Relaxed crystal structures

PaPd9In2 (P4/mmm), relaxed in r2SCAN:
{"group": "P4/mmm", "cell": {"a": 4.062, "c": 12.014}, "sites": [["Pa", "1a", 0, 0, 0], ["Pd", "1c", 0.5, 0.5, 0], ["Pd", "2e", 0, 0.5, 0.5], ["Pd", "2h", 0.5, 0.5, 0.3338], ["Pd", "4i", 0, 0.5, 0.1657], ["In", "2g", 0, 0, 0.341]]}

Pt9In2Pb (P4/mmm), relaxed in r2SCAN:
{"group": "P4/mmm", "cell": {"a": 4.037, "c": 12.157}, "sites": [["Pt", "1a", 0, 0, 0], ["Pt", "2e", 0, 0.5, 0.5], ["Pt", "2g", 0, 0, 0.3362], ["Pt", "4i", 0, 0.5, 0.1737], ["In", "2h", 0.5, 0.5, 0.3372], ["Pb", "1c", 0.5, 0.5, 0]]}

CaZr2Pd9 (P4/mmm), relaxed in r2SCAN:
{"group": "P4/mmm", "cell": {"a": 4.026, "c": 12.114}, "sites": [["Ca", "1a", 0, 0, 0], ["Zr", "2g", 0, 0, 0.3321], ["Pd", "1c", 0.5, 0.5, 0], ["Pd", "2e", 0, 0.5, 0.5], ["Pd", "2h", 0.5, 0.5, 0.3384], ["Pd", "4i", 0, 0.5, 0.1766]]}

Hf2Pd9Hg (P4/mmm), relaxed in r2SCAN:
{"group": "P4/mmm", "cell": {"a": 3.988, "c": 12.024}, "sites": [["Hf", "2g", 0, 0, 0.3307], ["Pd", "1c", 0.5, 0.5, 0], ["Pd", "2e", 0, 0.5, 0.5], ["Pd", "2h", 0.5, 0.5, 0.3374], ["Pd", "4i", 0, 0.5, 0.175], ["Hg", "1a", 0, 0, 0]]}
